Computed properties of ThOHBr (R-3m)

ThOHBr was derived from ThOHCl (R-3m; itself a constructed crystal) by replacing Cl by Br.

The DFT code relaxed the cell in r2SCAN+D3(BJ), with the DFT code's soft PAW datasets, plane waves to 500 eV, Gaussian smearing of 0.02 eV. A copy was also relaxed with the hybrid HSE06+D3(BJ) and rVV10.

Computing times, on virtual CPUs of a shared AMD EPYC server
Method | k-points | One run
r2SCAN+D3(BJ) | 7×7×7 | 36 s on 1 CPU
rVV10 | 7×7×7 | 29 s on 1 CPU
r2SCAN+D4 | 7×7×7 | 26 s on 1 CPU
RS-DDH | 4×4×4 | 49 s on 1 CPU
HSE06+D3(BJ) | 4×4×4 | 45 s on 1 CPU
One run is the wall time to compute the 8-atom cell from scratch, at fixed geometry with those k-points, plus any analysis of its bands, orbitals and charges, which differs between methods. One run of RS-DDH leaves out the run for its permittivity. Semilocal runs correct the energies, forces and stresses of HSE06+D3(BJ) for a coarse k-mesh, and a single run's time leaves them out.

Spin-orbit coupling is left out of the properties listed below, though the crystal holds Th. The formation energy's elemental references include the Br2 molecule. HSE06+D3(BJ): In tests on layered crystals, this functional made a layer's own lattice about 1% too small, and put the layers about 3% too close. The HSE06+D3(BJ) k-mesh is coarse, which can put its gap about 0.05 eV off.

The crystal is trigonal (R-3m). Its primitive cell in extended XYZ format, in Å:
8
Lattice="-1.97 3.4121 0 1.97 3.4121 0 -1.97 -1.1374 -10.6863" pbc="T T T"
H -1.97 1.137 -7.124
H 0 4.549 -3.562
O 0 2.275 -4.616
O -1.97 3.412 -6.07
Br 0 2.275 -1.572
Br -1.97 3.412 -9.114
Th 0 2.275 -6.944
Th -1.97 3.412 -3.742

Property | Method and value
Band gap (eV) | r2SCAN+D3(BJ) gives 3.71, HSE06+D3(BJ) gives 4.58, rVV10 gives 3.11
Formation energy (eV/atom) | r2SCAN+D3(BJ) gives −2.540, rVV10 gives −2.426
Volume per atom (Å³) | r2SCAN+D3(BJ) gives 17.96, HSE06+D3(BJ) gives 17.19, rVV10 gives 18.31
Bulk modulus (GPa) | HSE06+D3(BJ) gives 55, rVV10 gives 49
Harmonic-mean electron mass (m_e) | r2SCAN+D3(BJ) gives 2.798, HSE06+D3(BJ) gives 1.750, rVV10 gives 2.713

In r2SCAN+D3(BJ) the gap is indirect; the valence edge is mainly Br p and O p; the conduction edge is mainly Th f and Th d.

At 0 K, r2SCAN+D3(BJ) finds no imaginary vibration at the zone centre.